Relaxed crystal structures

LiYW2O8 (I-4), relaxed in r2SCAN:
{"group": "I-4", "cell": {"a": 5.149, "c": 11.026}, "sites": [["Li", "2b", 0, 0, 0.5], ["Y", "2d", 0, 0.5, 0.75], ["W", "2a", 0, 0, 0], ["W", "2c", 0, 0.5, 0.25], ["O", "8g", 0.2431, 0.1572, 0.0899], ["O", "8g", 0.8369, 0.7457, 0.3361]]}

CsLaMo2O8 (P4/nnc), relaxed in r2SCAN:
{"group": "P4/nnc", "origin": 1, "cell": {"a": 6.559, "c": 9.638}, "sites": [["Cs", "2b", 0, 0, 0.5], ["La", "2a", 0, 0, 0], ["Mo", "4d", 0.5, 0, 0.25], ["O", "16k", 0.3051, 0.0992, 0.1426]]}

LiYW2O8 (P2/c), relaxed in r2SCAN:
{"group": "P2/n", "cell": {"a": 9.979, "b": 5.89, "c": 4.973, "beta": 93.25}, "sites": [["Y", "2e", 0.25, 0.689, 0.25], ["Li", "2f", 0.75, 0.7461, 0.25], ["W", "4g", 1.0181, 0.1797, 0.2521], ["O", "4g", 0.0953, 0.8922, 0.4466], ["O", "4g", 0.887, 0.9132, 0.0353], ["O", "4g", 0.1363, 0.3693, 0.4108], ["O", "4g", 0.8931, 0.3666, 0.1068]]}

LiLaW2O8 (P1), relaxed in r2SCAN:
{"group": "P1", "cell": {"a": 5.284, "b": 5.369, "c": 6.911, "alpha": 68.91, "beta": 65.33, "gamma": 89.88}, "sites": [["Li", "1a", 0.505, 0.485, 0.07], ["La", "1a", 0.221, 0.7588, 0.4974], ["W", "1a", -0.0321, 0.027, -0.0053], ["W", "1a", 0.7442, 0.2663, 0.4749], ["O", "1a", 0.1182, 0.0595, 0.1751], ["O", "1a", 0.6562, 0.7691, 0.156], ["O", "1a", 0.2175, 0.9071, 0.7986], ["O", "1a", 0.9067, 0.3501, 0.8383], ["O", "1a", 0.5161, 0.4378, 0.6355], ["O", "1a", 0.7948, 0.9595, 0.6565], ["O", "1a", 0.0814, 0.4867, 0.3122], ["O", "1a", 0.5835, 0.1903, 0.3117]]}
